BaAl4S7 (C2/c)

BaAl4S7 was derived from BaAl4O7 (C2/c; itself a constructed crystal) by replacing O by S.

The geometry is from r2SCAN (VASP, 520 eV cutoff) under symmetry constraints. Single-point runs followed with the hybrid HSE06 (VASP). Values from PBEsol (VASP) follow a separate relaxation.

Computing times, on virtual CPUs of a shared Intel Xeon server
Method | k-points | One run
r2SCAN (VASP) | 2×2×3 | not given
r2SCAN (GPAW) | 2×2×3 | 45 min on 8 CPUs
PBEsol (VASP) | 2×2×3 | not given
r2SCAN+rVV10 (VASP) | 2×2×3 | not given
HLE17 (VASP) | 2×2×3 | not given
HSE12s (VASP) | 1×1×2 | not given
HSE06 (VASP) | 1×1×2 | not given
One run is the wall time to compute the 24-atom cell from scratch, at fixed geometry with those k-points, plus any analysis of its bands, orbitals and charges, which differs between methods.

The formation energy's elemental references include the S8 molecule.

data_BaAl4S7
_symmetry_space_group_name_H-M 'C2/c'
_symmetry_Int_Tables_number 15
_cell_length_a 16.606
_cell_length_b 11.022
_cell_length_c 6.878
_cell_angle_alpha 90
_cell_angle_beta 105.79
_cell_angle_gamma 90
loop_
_atom_site_label
_atom_site_fract_x
_atom_site_fract_y
_atom_site_fract_z
S1 0 0.4716 0.25
S2 0.1205 0.0467 0.0309
S3 0.3646 0.2342 0.3676
S4 0.1805 0.4144 0.1277
Al1 0.3781 0.0626 0.2145
Al2 0.3229 0.4119 0.2222
Ba1 0 0.1815 0.25

Ba has 7 S at 3.10 to 3.46 Å; Al has 4 S at 2.21 to 2.32 Å.

Property | Method and value
Band gap (eV) | r2SCAN gives 3.29, HSE06 gives 3.89, PBEsol gives 2.68
Formation energy (eV/atom) | r2SCAN gives −1.506, PBEsol gives −1.280
Volume per atom (Å³) | r2SCAN gives 25.24, PBEsol gives 24.70
Harmonic-mean electron mass (m_e) | r2SCAN gives 0.759, PBEsol gives 0.347

In r2SCAN the gap is indirect; the valence edge is mainly S p.

At 0 K, the machine-learned potential MACE-MPA-0 finds no imaginary vibration in a supercell of 48 atoms.